Relaxed structures from a DFT study of these cases:
- a 2-atom In cluster on bare ZrN(100)
- a single In adatom on bare ZrN(100)
- a 3-atom In cluster on bare ZrN(100)
- a 4-atom In cluster on bare ZrN(100)
- a 5-atom In cluster on bare ZrN(100)
- a 6-atom In cluster on bare ZrN(100)

They can include metastable forms and reference structures, such as a clean host or a free molecule. Learned potentials proposed many of the starting structures, and made any amorphous part.

A slab (InN52Zr52), relaxed in r2SCAN+rVV10 with the first 52 atoms held:
105
Lattice="11.6696 0 0 0 11.6696 0 0 0 25.4" pbc="T T F"
N 0 0 2
Zr 2.244 0.449 2
N 4.488 0.898 2
Zr 6.732 1.346 2
N 8.977 1.795 2
Zr 11.221 2.244 2
N 1.795 2.693 2
Zr 4.04 3.142 2
N 6.284 3.591 2
Zr 8.528 4.04 2
N 10.772 4.488 2
Zr 1.346 4.937 2
N 3.591 5.386 2
Zr 5.835 5.835 2
N 8.079 6.284 2
Zr 10.323 6.732 2
N 0.898 7.181 2
Zr 3.142 7.63 2
N 5.386 8.079 2
Zr 7.63 8.528 2
N 9.874 8.977 2
Zr 0.449 9.425 2
N 2.693 9.874 2
Zr 4.937 10.323 2
N 7.181 10.772 2
Zr 9.425 11.221 2
Zr 0 0 4.289
N 2.244 0.449 4.289
Zr 4.488 0.898 4.289
N 6.732 1.346 4.289
Zr 8.977 1.795 4.289
N 11.221 2.244 4.289
Zr 1.795 2.693 4.289
N 4.04 3.142 4.289
Zr 6.284 3.591 4.289
N 8.528 4.04 4.289
Zr 10.772 4.488 4.289
N 1.346 4.937 4.289
Zr 3.591 5.386 4.289
N 5.835 5.835 4.289
Zr 8.079 6.284 4.289
N 10.323 6.732 4.289
Zr 0.898 7.181 4.289
N 3.142 7.63 4.289
Zr 5.386 8.079 4.289
N 7.63 8.528 4.289
Zr 9.874 8.977 4.289
N 0.449 9.425 4.289
Zr 2.693 9.874 4.289
N 4.937 10.323 4.289
Zr 7.181 10.772 4.289
N 9.425 11.221 4.289
N 0.004 0.003 6.609
Zr 2.25 0.446 6.569
Zr 6.729 1.341 6.569
N 8.97 1.794 6.61
Zr 11.218 2.243 6.58
N 1.796 2.687 6.61
Zr 4.042 3.138 6.577
N 6.286 3.586 6.609
Zr 8.527 4.042 6.58
N 10.772 4.488 6.602
Zr 1.347 4.935 6.58
N 3.588 5.391 6.609
Zr 5.833 5.839 6.577
N 8.078 6.29 6.61
Zr 10.325 6.734 6.58
N 0.904 7.182 6.61
Zr 3.145 7.636 6.569
Zr 7.624 8.531 6.57
N 9.87 8.974 6.609
Zr 0.453 9.428 6.577
Zr 4.937 10.323 6.607
Zr 9.421 11.218 6.576
N 4.489 0.893 6.66
N 5.385 8.084 6.661
N 2.698 9.875 6.661
N 7.177 10.771 6.661
Zr 11.66 0.004 8.778
Zr 8.982 1.805 8.779
Zr 1.785 2.699 8.778
Zr 6.288 3.6 8.778
Zr 10.772 4.488 8.777
Zr 3.586 5.376 8.778
Zr 8.089 6.278 8.778
Zr 0.891 7.171 8.778
Zr 9.884 8.972 8.778
N 4.938 10.322 8.753
N 2.221 0.461 8.851
Zr 4.485 0.928 8.878
N 6.744 1.37 8.851
N 11.223 2.245 8.927
N 4.04 3.134 8.931
N 8.529 4.037 8.927
N 1.345 4.94 8.927
N 5.835 5.843 8.93
N 10.32 6.731 8.927
N 3.13 7.607 8.851
Zr 5.39 8.05 8.879
N 7.653 8.516 8.852
N 0.457 9.426 8.931
Zr 2.663 9.871 8.878
Zr 7.211 10.774 8.879
N 9.418 11.221 8.93
In 4.934 10.325 11.076

A slab (InN52Zr52), relaxed in RPBE with the first 52 atoms held:
105
Lattice="11.6696 0 0 0 11.6696 0 0 0 25.4" pbc="T T F"
N 0 0 2
Zr 2.244 0.449 2
N 4.488 0.898 2
Zr 6.732 1.346 2
N 8.977 1.795 2
Zr 11.221 2.244 2
N 1.795 2.693 2
Zr 4.04 3.142 2
N 6.284 3.591 2
Zr 8.528 4.04 2
N 10.772 4.488 2
Zr 1.346 4.937 2
N 3.591 5.386 2
Zr 5.835 5.835 2
N 8.079 6.284 2
Zr 10.323 6.732 2
N 0.898 7.181 2
Zr 3.142 7.63 2
N 5.386 8.079 2
Zr 7.63 8.528 2
N 9.874 8.977 2
Zr 0.449 9.425 2
N 2.693 9.874 2
Zr 4.937 10.323 2
N 7.181 10.772 2
Zr 9.425 11.221 2
Zr 0 0 4.289
N 2.244 0.449 4.289
Zr 4.488 0.898 4.289
N 6.732 1.346 4.289
Zr 8.977 1.795 4.289
N 11.221 2.244 4.289
Zr 1.795 2.693 4.289
N 4.04 3.142 4.289
Zr 6.284 3.591 4.289
N 8.528 4.04 4.289
Zr 10.772 4.488 4.289
N 1.346 4.937 4.289
Zr 3.591 5.386 4.289
N 5.835 5.835 4.289
Zr 8.079 6.284 4.289
N 10.323 6.732 4.289
Zr 0.898 7.181 4.289
N 3.142 7.63 4.289
Zr 5.386 8.079 4.289
N 7.63 8.528 4.289
Zr 9.874 8.977 4.289
N 0.449 9.425 4.289
Zr 2.693 9.874 4.289
N 4.937 10.323 4.289
Zr 7.181 10.772 4.289
N 9.425 11.221 4.289
N 0.003 0.003 6.636
Zr 2.247 0.447 6.611
Zr 6.731 1.344 6.611
N 8.972 1.795 6.638
Zr 11.219 2.243 6.621
N 1.796 2.689 6.638
Zr 4.041 3.139 6.618
N 6.286 3.587 6.635
Zr 8.527 4.042 6.62
N 10.772 4.488 6.635
Zr 1.347 4.935 6.62
N 3.588 5.389 6.636
Zr 5.833 5.837 6.618
N 8.079 6.288 6.638
Zr 10.325 6.733 6.62
N 0.902 7.181 6.638
Zr 3.143 7.633 6.611
Zr 7.627 8.529 6.611
N 9.871 8.974 6.635
Zr 0.451 9.427 6.618
Zr 9.423 11.219 6.618
N 4.489 0.893 6.686
N 5.385 8.084 6.686
N 2.698 9.875 6.686
Zr 4.937 10.323 6.653
N 7.176 10.771 6.686
Zr 11.66 0.004 8.833
Zr 8.982 1.804 8.834
Zr 1.787 2.699 8.834
Zr 6.288 3.6 8.833
Zr 10.772 4.488 8.835
Zr 3.587 5.377 8.833
Zr 8.088 6.278 8.834
Zr 0.892 7.172 8.834
Zr 9.884 8.973 8.833
N 2.223 0.461 8.937
Zr 4.484 0.93 8.921
N 6.744 1.368 8.937
N 3.13 7.609 8.937
Zr 5.39 8.047 8.92
N 7.652 8.516 8.937
Zr 2.661 9.87 8.92
N 4.937 10.323 8.85
Zr 7.213 10.776 8.921
N 11.223 2.246 9.006
N 4.039 3.137 9.014
N 8.53 4.037 9.006
N 1.345 4.939 9.006
N 5.835 5.84 9.014
N 10.321 6.731 9.006
N 0.454 9.425 9.014
N 9.42 11.221 9.014
In 4.936 10.322 11.25

A slab (InN52Zr52), relaxed in PBEsol with the first 52 atoms held:
105
Lattice="11.6696 0 0 0 11.6696 0 0 0 25.4" pbc="T T F"
N 0 0 2
Zr 2.244 0.449 2
N 4.488 0.898 2
Zr 6.732 1.346 2
N 8.977 1.795 2
Zr 11.221 2.244 2
N 1.795 2.693 2
Zr 4.04 3.142 2
N 6.284 3.591 2
Zr 8.528 4.04 2
N 10.772 4.488 2
Zr 1.346 4.937 2
N 3.591 5.386 2
Zr 5.835 5.835 2
N 8.079 6.284 2
Zr 10.323 6.732 2
N 0.898 7.181 2
Zr 3.142 7.63 2
N 5.386 8.079 2
Zr 7.63 8.528 2
N 9.874 8.977 2
Zr 0.449 9.425 2
N 2.693 9.874 2
Zr 4.937 10.323 2
N 7.181 10.772 2
Zr 9.425 11.221 2
Zr 0 0 4.289
N 2.244 0.449 4.289
Zr 4.488 0.898 4.289
N 6.732 1.346 4.289
Zr 8.977 1.795 4.289
N 11.221 2.244 4.289
Zr 1.795 2.693 4.289
N 4.04 3.142 4.289
Zr 6.284 3.591 4.289
N 8.528 4.04 4.289
Zr 10.772 4.488 4.289
N 1.346 4.937 4.289
Zr 3.591 5.386 4.289
N 5.835 5.835 4.289
Zr 8.079 6.284 4.289
N 10.323 6.732 4.289
Zr 0.898 7.181 4.289
N 3.142 7.63 4.289
Zr 5.386 8.079 4.289
N 7.63 8.528 4.289
Zr 9.874 8.977 4.289
N 0.449 9.425 4.289
Zr 2.693 9.874 4.289
N 4.937 10.323 4.289
Zr 7.181 10.772 4.289
N 9.425 11.221 4.289
N 0.003 0.003 6.58
Zr 2.249 0.447 6.551
N 4.489 0.894 6.619
Zr 6.73 1.342 6.551
N 8.973 1.795 6.581
Zr 11.219 2.244 6.555
N 1.796 2.689 6.581
Zr 4.042 3.139 6.554
N 6.286 3.588 6.579
Zr 8.528 4.041 6.555
N 10.772 4.488 6.578
Zr 1.347 4.935 6.555
N 3.588 5.389 6.579
Zr 5.833 5.837 6.554
N 8.079 6.287 6.581
Zr 10.325 6.733 6.555
N 0.901 7.182 6.581
Zr 3.144 7.635 6.551
N 5.385 8.082 6.619
Zr 7.625 8.53 6.551
N 9.871 8.974 6.579
Zr 0.451 9.427 6.554
N 2.696 9.875 6.619
Zr 4.937 10.323 6.587
N 7.178 10.771 6.619
Zr 9.423 11.219 6.554
Zr 11.663 0.004 8.73
Zr 8.98 1.803 8.731
Zr 1.788 2.697 8.731
Zr 6.287 3.598 8.73
Zr 10.772 4.488 8.731
Zr 3.587 5.379 8.73
Zr 8.087 6.28 8.731
Zr 0.894 7.174 8.731
Zr 9.881 8.973 8.73
N 4.937 10.323 8.739
N 2.219 0.463 8.83
Zr 4.484 0.929 8.805
N 6.746 1.372 8.83
N 3.128 7.605 8.83
Zr 5.39 8.048 8.805
N 7.655 8.514 8.83
Zr 2.662 9.87 8.805
Zr 7.213 10.776 8.805
N 11.223 2.246 8.881
N 4.039 3.138 8.887
N 8.53 4.038 8.881
N 1.344 4.939 8.881
N 5.835 5.839 8.887
N 10.321 6.73 8.881
N 0.453 9.425 8.887
N 9.421 11.221 8.887
In 4.937 10.323 11.04

A slab (In2N52Zr52), relaxed in r2SCAN+rVV10 with the first 52 atoms held:
106
Lattice="11.6696 0 0 0 11.6696 0 0 0 25.4" pbc="T T F"
N 0 0 2
Zr 2.244 0.449 2
N 4.488 0.898 2
Zr 6.732 1.346 2
N 8.977 1.795 2
Zr 11.221 2.244 2
N 1.795 2.693 2
Zr 4.04 3.142 2
N 6.284 3.591 2
Zr 8.528 4.04 2
N 10.772 4.488 2
Zr 1.346 4.937 2
N 3.591 5.386 2
Zr 5.835 5.835 2
N 8.079 6.284 2
Zr 10.323 6.732 2
N 0.898 7.181 2
Zr 3.142 7.63 2
N 5.386 8.079 2
Zr 7.63 8.528 2
N 9.874 8.977 2
Zr 0.449 9.425 2
N 2.693 9.874 2
Zr 4.937 10.323 2
N 7.181 10.772 2
Zr 9.425 11.221 2
Zr 0 0 4.289
N 2.244 0.449 4.289
Zr 4.488 0.898 4.289
N 6.732 1.346 4.289
Zr 8.977 1.795 4.289
N 11.221 2.244 4.289
Zr 1.795 2.693 4.289
N 4.04 3.142 4.289
Zr 6.284 3.591 4.289
N 8.528 4.04 4.289
Zr 10.772 4.488 4.289
N 1.346 4.937 4.289
Zr 3.591 5.386 4.289
N 5.835 5.835 4.289
Zr 8.079 6.284 4.289
N 10.323 6.732 4.289
Zr 0.898 7.181 4.289
N 3.142 7.63 4.289
Zr 5.386 8.079 4.289
N 7.63 8.528 4.289
Zr 9.874 8.977 4.289
N 0.449 9.425 4.289
Zr 2.693 9.874 4.289
N 4.937 10.323 4.289
Zr 7.181 10.772 4.289
N 9.425 11.221 4.289
N 0.002 0.001 6.645
Zr 2.24 0.443 6.595
Zr 6.719 1.346 6.576
N 8.975 1.795 6.607
Zr 11.226 2.241 6.57
Zr 4.03 3.13 6.576
N 6.275 3.588 6.608
Zr 8.525 4.042 6.577
N 10.771 4.492 6.614
Zr 1.347 4.937 6.578
N 3.591 5.383 6.614
Zr 5.838 5.832 6.577
N 8.088 6.286 6.608
Zr 10.332 6.744 6.576
Zr 3.136 7.633 6.57
N 5.388 8.079 6.607
Zr 7.644 8.528 6.576
Zr 0.453 9.431 6.594
N 2.691 9.873 6.645
Zr 4.931 10.323 6.571
N 7.181 10.772 6.612
Zr 9.431 11.221 6.571
N 4.478 0.892 6.66
N 1.795 2.686 6.659
N 0.898 7.188 6.659
N 9.885 8.982 6.66
N 2.23 0.429 8.765
Zr 8.952 1.809 8.772
Zr 6.283 3.594 8.779
Zr 10.763 4.487 8.78
Zr 3.6 5.387 8.78
Zr 8.08 6.28 8.779
Zr 5.41 8.065 8.772
N 0.463 9.445 8.765
Zr 7.181 10.772 8.779
Zr 11.615 0.039 8.878
Zr 4.507 0.896 8.87
N 6.719 1.347 8.929
N 11.185 2.259 8.87
Zr 1.785 2.717 8.867
N 4.042 3.144 8.875
N 8.524 4.048 8.925
N 1.347 4.937 8.937
N 5.839 5.826 8.926
N 10.321 6.73 8.875
Zr 0.908 7.157 8.867
N 3.177 7.616 8.87
N 7.644 8.528 8.93
Zr 9.856 8.979 8.869
Zr 2.747 9.835 8.878
N 4.961 10.3 8.87
N 9.401 11.243 8.87
In 2.21 0.396 11.137
In 0.482 9.477 11.138

A slab (In2N52Zr52), relaxed in RPBE with the first 52 atoms held:
106
Lattice="11.6696 0 0 0 11.6696 0 0 0 25.4" pbc="T T F"
N 0 0 2
Zr 2.244 0.449 2
N 4.488 0.898 2
Zr 6.732 1.346 2
N 8.977 1.795 2
Zr 11.221 2.244 2
N 1.795 2.693 2
Zr 4.04 3.142 2
N 6.284 3.591 2
Zr 8.528 4.04 2
N 10.772 4.488 2
Zr 1.346 4.937 2
N 3.591 5.386 2
Zr 5.835 5.835 2
N 8.079 6.284 2
Zr 10.323 6.732 2
N 0.898 7.181 2
Zr 3.142 7.63 2
N 5.386 8.079 2
Zr 7.63 8.528 2
N 9.874 8.977 2
Zr 0.449 9.425 2
N 2.693 9.874 2
Zr 4.937 10.323 2
N 7.181 10.772 2
Zr 9.425 11.221 2
Zr 0 0 4.289
N 2.244 0.449 4.289
Zr 4.488 0.898 4.289
N 6.732 1.346 4.289
Zr 8.977 1.795 4.289
N 11.221 2.244 4.289
Zr 1.795 2.693 4.289
N 4.04 3.142 4.289
Zr 6.284 3.591 4.289
N 8.528 4.04 4.289
Zr 10.772 4.488 4.289
N 1.346 4.937 4.289
Zr 3.591 5.386 4.289
N 5.835 5.835 4.289
Zr 8.079 6.284 4.289
N 10.323 6.732 4.289
Zr 0.898 7.181 4.289
N 3.142 7.63 4.289
Zr 5.386 8.079 4.289
N 7.63 8.528 4.289
Zr 9.874 8.977 4.289
N 0.449 9.425 4.289
Zr 2.693 9.874 4.289
N 4.937 10.323 4.289
Zr 7.181 10.772 4.289
N 9.425 11.221 4.289
Zr 2.241 0.444 6.64
Zr 6.722 1.346 6.615
N 8.975 1.796 6.633
Zr 11.224 2.241 6.612
Zr 4.032 3.134 6.616
N 6.277 3.589 6.637
Zr 8.525 4.041 6.616
N 10.771 4.49 6.639
Zr 1.347 4.937 6.616
N 3.592 5.384 6.639
Zr 5.837 5.833 6.616
N 8.085 6.285 6.637
Zr 10.33 6.741 6.616
Zr 3.138 7.633 6.612
N 5.387 8.078 6.633
Zr 7.64 8.529 6.615
Zr 0.452 9.43 6.64
Zr 4.933 10.322 6.613
N 7.181 10.772 6.637
Zr 9.43 11.221 6.613
N 0.003 -0.001 6.676
N 4.479 0.894 6.684
N 1.795 2.686 6.682
N 0.898 7.188 6.682
N 9.883 8.98 6.684
N 2.69 9.875 6.676
Zr 8.955 1.807 8.827
Zr 6.284 3.595 8.834
Zr 10.763 4.487 8.834
Zr 3.6 5.388 8.834
Zr 8.079 6.279 8.834
Zr 5.408 8.067 8.827
Zr 7.181 10.772 8.833
Zr 11.619 0.036 8.93
N 2.234 0.435 8.858
Zr 4.511 0.899 8.915
Zr 1.788 2.721 8.912
Zr 0.905 7.154 8.912
Zr 9.852 8.975 8.915
N 0.459 9.44 8.857
Zr 2.744 9.838 8.93
N 6.722 1.348 9.011
N 11.191 2.257 8.956
N 4.044 3.148 8.956
N 8.524 4.046 9.003
N 1.347 4.937 9.021
N 5.838 5.828 9.003
N 10.319 6.727 8.957
N 3.172 7.618 8.956
N 7.641 8.527 9.011
N 4.959 10.304 8.956
N 9.404 11.24 8.957
In 2.225 0.42 11.319
In 0.467 9.453 11.32

A slab (In2N52Zr52), relaxed in PBEsol with the first 52 atoms held:
106
Lattice="11.6696 0 0 0 11.6696 0 0 0 25.4" pbc="T T F"
N 0 0 2
Zr 2.244 0.449 2
N 4.488 0.898 2
Zr 6.732 1.346 2
N 8.977 1.795 2
Zr 11.221 2.244 2
N 1.795 2.693 2
Zr 4.04 3.142 2
N 6.284 3.591 2
Zr 8.528 4.04 2
N 10.772 4.488 2
Zr 1.346 4.937 2
N 3.591 5.386 2
Zr 5.835 5.835 2
N 8.079 6.284 2
Zr 10.323 6.732 2
N 0.898 7.181 2
Zr 3.142 7.63 2
N 5.386 8.079 2
Zr 7.63 8.528 2
N 9.874 8.977 2
Zr 0.449 9.425 2
N 2.693 9.874 2
Zr 4.937 10.323 2
N 7.181 10.772 2
Zr 9.425 11.221 2
Zr 0 0 4.289
N 2.244 0.449 4.289
Zr 4.488 0.898 4.289
N 6.732 1.346 4.289
Zr 8.977 1.795 4.289
N 11.221 2.244 4.289
Zr 1.795 2.693 4.289
N 4.04 3.142 4.289
Zr 6.284 3.591 4.289
N 8.528 4.04 4.289
Zr 10.772 4.488 4.289
N 1.346 4.937 4.289
Zr 3.591 5.386 4.289
N 5.835 5.835 4.289
Zr 8.079 6.284 4.289
N 10.323 6.732 4.289
Zr 0.898 7.181 4.289
N 3.142 7.63 4.289
Zr 5.386 8.079 4.289
N 7.63 8.528 4.289
Zr 9.874 8.977 4.289
N 0.449 9.425 4.289
Zr 2.693 9.874 4.289
N 4.937 10.323 4.289
Zr 7.181 10.772 4.289
N 9.425 11.221 4.289
Zr 11.226 2.242 6.55
Zr 3.136 7.632 6.55
N 0 0.002 6.605
Zr 2.24 0.443 6.577
N 4.48 0.893 6.621
Zr 6.721 1.346 6.552
N 8.975 1.796 6.577
N 1.796 2.688 6.62
Zr 4.032 3.131 6.554
N 6.277 3.589 6.58
Zr 8.525 4.042 6.552
N 10.771 4.491 6.583
Zr 1.347 4.937 6.554
N 3.591 5.383 6.583
Zr 5.838 5.832 6.553
N 8.086 6.286 6.58
Zr 10.331 6.743 6.554
N 0.897 7.186 6.62
N 5.387 8.078 6.577
Zr 7.641 8.528 6.552
N 9.882 8.981 6.621
Zr 0.453 9.431 6.577
N 2.692 9.873 6.605
Zr 4.932 10.323 6.55
N 7.181 10.772 6.581
Zr 9.43 11.221 6.55
N 2.232 0.431 8.747
Zr 8.954 1.808 8.725
Zr 6.283 3.595 8.731
Zr 10.763 4.487 8.732
Zr 3.599 5.387 8.732
Zr 8.08 6.28 8.731
Zr 5.408 8.066 8.725
N 0.461 9.443 8.746
Zr 7.181 10.772 8.731
Zr 11.615 0.039 8.81
Zr 4.508 0.897 8.806
N 11.186 2.26 8.842
Zr 1.786 2.718 8.804
N 4.044 3.148 8.844
N 10.318 6.726 8.844
Zr 0.906 7.157 8.805
N 3.177 7.614 8.842
Zr 9.854 8.977 8.807
Zr 2.747 9.835 8.81
N 4.963 10.301 8.842
N 9.399 11.242 8.842
N 6.721 1.348 8.888
N 8.523 4.047 8.881
N 1.347 4.937 8.898
N 5.839 5.827 8.881
N 7.641 8.526 8.888
In 2.207 0.393 11.09
In 0.487 9.483 11.089

A slab (In3N52Zr52), relaxed in r2SCAN+rVV10 with the first 52 atoms held:
107
Lattice="11.6696 0 0 0 11.6696 0 0 0 25.4" pbc="T T F"
N 0 0 2
Zr 2.244 0.449 2
N 4.488 0.898 2
Zr 6.732 1.346 2
N 8.977 1.795 2
Zr 11.221 2.244 2
N 1.795 2.693 2
Zr 4.04 3.142 2
N 6.284 3.591 2
Zr 8.528 4.04 2
N 10.772 4.488 2
Zr 1.346 4.937 2
N 3.591 5.386 2
Zr 5.835 5.835 2
N 8.079 6.284 2
Zr 10.323 6.732 2
N 0.898 7.181 2
Zr 3.142 7.63 2
N 5.386 8.079 2
Zr 7.63 8.528 2
N 9.874 8.977 2
Zr 0.449 9.425 2
N 2.693 9.874 2
Zr 4.937 10.323 2
N 7.181 10.772 2
Zr 9.425 11.221 2
Zr 0 0 4.289
N 2.244 0.449 4.289
Zr 4.488 0.898 4.289
N 6.732 1.346 4.289
Zr 8.977 1.795 4.289
N 11.221 2.244 4.289
Zr 1.795 2.693 4.289
N 4.04 3.142 4.289
Zr 6.284 3.591 4.289
N 8.528 4.04 4.289
Zr 10.772 4.488 4.289
N 1.346 4.937 4.289
Zr 3.591 5.386 4.289
N 5.835 5.835 4.289
Zr 8.079 6.284 4.289
N 10.323 6.732 4.289
Zr 0.898 7.181 4.289
N 3.142 7.63 4.289
Zr 5.386 8.079 4.289
N 7.63 8.528 4.289
Zr 9.874 8.977 4.289
N 0.449 9.425 4.289
Zr 2.693 9.874 4.289
N 4.937 10.323 4.289
Zr 7.181 10.772 4.289
N 9.425 11.221 4.289
Zr 2.235 0.452 6.572
N 4.478 0.903 6.612
Zr 6.726 1.347 6.575
N 8.976 1.793 6.613
Zr 11.221 2.241 6.57
Zr 4.032 3.147 6.57
N 6.284 3.591 6.613
Zr 8.533 4.049 6.573
Zr 1.344 4.942 6.598
Zr 5.841 5.835 6.577
Zr 10.327 6.734 6.583
N 0.904 7.181 6.631
Zr 3.145 7.628 6.563
N 5.387 8.079 6.618
Zr 7.638 8.523 6.575
Zr 0.451 9.419 6.596
Zr 4.927 10.325 6.573
N 7.18 10.77 6.607
Zr 9.428 11.212 6.567
N 1.79 2.698 6.657
N 10.775 4.49 6.658
N 3.59 5.386 6.655
N 8.091 6.287 6.659
N 9.88 8.974 6.657
N 2.687 9.872 6.655
N 11.667 11.663 6.655
Zr 4.49 0.901 8.779
Zr 8.958 1.783 8.774
Zr 6.287 3.585 8.781
N 1.344 4.94 8.774
N 10.351 6.736 8.769
N 3.185 7.642 8.826
Zr 5.393 8.085 8.784
N 0.444 9.42 8.774
Zr 7.163 10.779 8.773
Zr 11.653 0.013 8.862
N 2.245 0.467 8.88
N 6.723 1.348 8.925
N 11.197 2.216 8.875
Zr 1.791 2.677 8.864
N 4.05 3.131 8.871
N 8.521 4.021 8.883
Zr 10.748 4.447 8.885
Zr 3.627 5.39 8.862
N 5.842 5.835 8.941
Zr 8.059 6.278 8.865
Zr 0.964 7.193 8.883
N 7.62 8.541 8.885
Zr 9.836 9.002 8.887
Zr 2.718 9.884 8.862
N 4.931 10.325 8.932
N 9.388 11.228 8.865
In 1.362 4.93 11.151
In 10.407 6.745 11.168
In 0.455 9.437 11.152

A slab (In3N52Zr52), relaxed in r2SCAN+rVV10 with the first 52 atoms held:
107
Lattice="11.6696 0 0 0 11.6696 0 0 0 25.4" pbc="T T F"
N 0 0 2
Zr 2.244 0.449 2
N 4.488 0.898 2
Zr 6.732 1.346 2
N 8.977 1.795 2
Zr 11.221 2.244 2
N 1.795 2.693 2
Zr 4.04 3.142 2
N 6.284 3.591 2
Zr 8.528 4.04 2
N 10.772 4.488 2
Zr 1.346 4.937 2
N 3.591 5.386 2
Zr 5.835 5.835 2
N 8.079 6.284 2
Zr 10.323 6.732 2
N 0.898 7.181 2
Zr 3.142 7.63 2
N 5.386 8.079 2
Zr 7.63 8.528 2
N 9.874 8.977 2
Zr 0.449 9.425 2
N 2.693 9.874 2
Zr 4.937 10.323 2
N 7.181 10.772 2
Zr 9.425 11.221 2
Zr 0 0 4.289
N 2.244 0.449 4.289
Zr 4.488 0.898 4.289
N 6.732 1.346 4.289
Zr 8.977 1.795 4.289
N 11.221 2.244 4.289
Zr 1.795 2.693 4.289
N 4.04 3.142 4.289
Zr 6.284 3.591 4.289
N 8.528 4.04 4.289
Zr 10.772 4.488 4.289
N 1.346 4.937 4.289
Zr 3.591 5.386 4.289
N 5.835 5.835 4.289
Zr 8.079 6.284 4.289
N 10.323 6.732 4.289
Zr 0.898 7.181 4.289
N 3.142 7.63 4.289
Zr 5.386 8.079 4.289
N 7.63 8.528 4.289
Zr 9.874 8.977 4.289
N 0.449 9.425 4.289
Zr 2.693 9.874 4.289
N 4.937 10.323 4.289
Zr 7.181 10.772 4.289
N 9.425 11.221 4.289
Zr 2.258 0.446 6.573
Zr 6.741 1.357 6.602
N 8.975 1.794 6.648
Zr 11.217 2.242 6.569
N 1.801 2.694 6.61
Zr 4.052 3.142 6.567
N 6.289 3.594 6.648
Zr 8.528 4.04 6.592
N 10.767 4.486 6.648
Zr 1.334 4.937 6.567
N 3.586 5.385 6.61
Zr 5.839 5.837 6.569
N 8.081 6.285 6.648
Zr 10.315 6.722 6.602
Zr 3.128 7.633 6.573
N 5.382 8.089 6.611
Zr 7.631 8.533 6.572
Zr 0.444 9.409 6.574
N 2.693 9.874 6.614
Zr 4.942 10.339 6.574
Zr 9.425 11.216 6.572
N 0.004 11.66 6.611
N 4.501 0.906 6.653
N 0.885 7.173 6.653
N 9.873 8.969 6.657
N 7.183 10.779 6.657
N 6.749 1.376 8.785
Zr 1.809 2.684 8.772
N 8.528 4.04 8.772
Zr 3.577 5.395 8.773
N 10.306 6.703 8.785
Zr 5.363 8.089 8.775
Zr 2.693 9.874 8.782
Zr 0.023 11.659 8.775
N 2.262 0.44 8.93
Zr 4.474 0.907 8.862
Zr 9.035 1.756 8.879
N 11.258 2.219 8.879
N 4.021 3.165 8.869
Zr 6.236 3.636 8.878
Zr 10.82 4.443 8.878
N 1.364 4.913 8.869
N 5.797 5.86 8.879
Zr 8.02 6.323 8.879
Zr 0.912 7.172 8.862
N 3.124 7.638 8.93
N 7.593 8.548 8.882
Zr 9.868 8.991 8.861
N 0.455 9.421 8.882
N 4.931 10.328 8.882
Zr 7.188 10.758 8.861
N 9.462 11.201 8.882
In 8.528 4.04 11.136
In 6.762 1.39 11.169
In 10.293 6.689 11.169

A slab (In3N52Zr52), relaxed in RPBE with the first 52 atoms held:
107
Lattice="11.6696 0 0 0 11.6696 0 0 0 25.4" pbc="T T F"
N 0 0 2
Zr 2.244 0.449 2
N 4.488 0.898 2
Zr 6.732 1.346 2
N 8.977 1.795 2
Zr 11.221 2.244 2
N 1.795 2.693 2
Zr 4.04 3.142 2
N 6.284 3.591 2
Zr 8.528 4.04 2
N 10.772 4.488 2
Zr 1.346 4.937 2
N 3.591 5.386 2
Zr 5.835 5.835 2
N 8.079 6.284 2
Zr 10.323 6.732 2
N 0.898 7.181 2
Zr 3.142 7.63 2
N 5.386 8.079 2
Zr 7.63 8.528 2
N 9.874 8.977 2
Zr 0.449 9.425 2
N 2.693 9.874 2
Zr 4.937 10.323 2
N 7.181 10.772 2
Zr 9.425 11.221 2
Zr 0 0 4.289
N 2.244 0.449 4.289
Zr 4.488 0.898 4.289
N 6.732 1.346 4.289
Zr 8.977 1.795 4.289
N 11.221 2.244 4.289
Zr 1.795 2.693 4.289
N 4.04 3.142 4.289
Zr 6.284 3.591 4.289
N 8.528 4.04 4.289
Zr 10.772 4.488 4.289
N 1.346 4.937 4.289
Zr 3.591 5.386 4.289
N 5.835 5.835 4.289
Zr 8.079 6.284 4.289
N 10.323 6.732 4.289
Zr 0.898 7.181 4.289
N 3.142 7.63 4.289
Zr 5.386 8.079 4.289
N 7.63 8.528 4.289
Zr 9.874 8.977 4.289
N 0.449 9.425 4.289
Zr 2.693 9.874 4.289
N 4.937 10.323 4.289
Zr 7.181 10.772 4.289
N 9.425 11.221 4.289
Zr 2.238 0.452 6.612
N 4.481 0.902 6.637
Zr 6.728 1.346 6.613
N 8.976 1.793 6.637
Zr 11.221 2.242 6.611
Zr 4.034 3.146 6.609
N 6.284 3.591 6.638
Zr 8.533 4.046 6.614
Zr 1.344 4.942 6.644
Zr 5.84 5.835 6.617
Zr 10.326 6.734 6.626
Zr 3.144 7.628 6.606
N 5.386 8.079 6.639
Zr 7.637 8.524 6.616
Zr 0.451 9.419 6.643
Zr 4.93 10.325 6.613
N 7.181 10.77 6.633
Zr 9.428 11.213 6.609
N 1.792 2.698 6.679
N 10.775 4.492 6.685
N 3.588 5.386 6.676
N 8.089 6.286 6.679
N 0.901 7.181 6.665
N 9.88 8.974 6.686
N 2.688 9.872 6.677
N 11.668 11.664 6.678
Zr 4.492 0.9 8.832
Zr 8.96 1.783 8.827
Zr 6.287 3.584 8.833
Zr 5.393 8.085 8.834
Zr 7.165 10.778 8.828
Zr 11.657 0.017 8.902
Zr 1.797 2.675 8.903
Zr 10.744 4.449 8.931
N 1.346 4.939 8.876
Zr 3.63 5.389 8.901
Zr 8.052 6.278 8.904
N 10.342 6.735 8.854
Zr 0.952 7.191 8.93
N 3.179 7.64 8.918
Zr 9.835 9 8.933
N 0.447 9.422 8.875
Zr 2.723 9.886 8.901
N 2.248 0.466 8.966
N 6.725 1.348 9.003
N 11.201 2.222 8.967
N 4.051 3.131 8.954
N 8.519 4.022 8.966
N 5.84 5.834 9.024
N 7.619 8.54 8.968
N 4.934 10.326 9.013
N 9.394 11.227 8.955
In 1.38 4.923 11.345
In 10.371 6.739 11.345
In 0.466 9.455 11.347
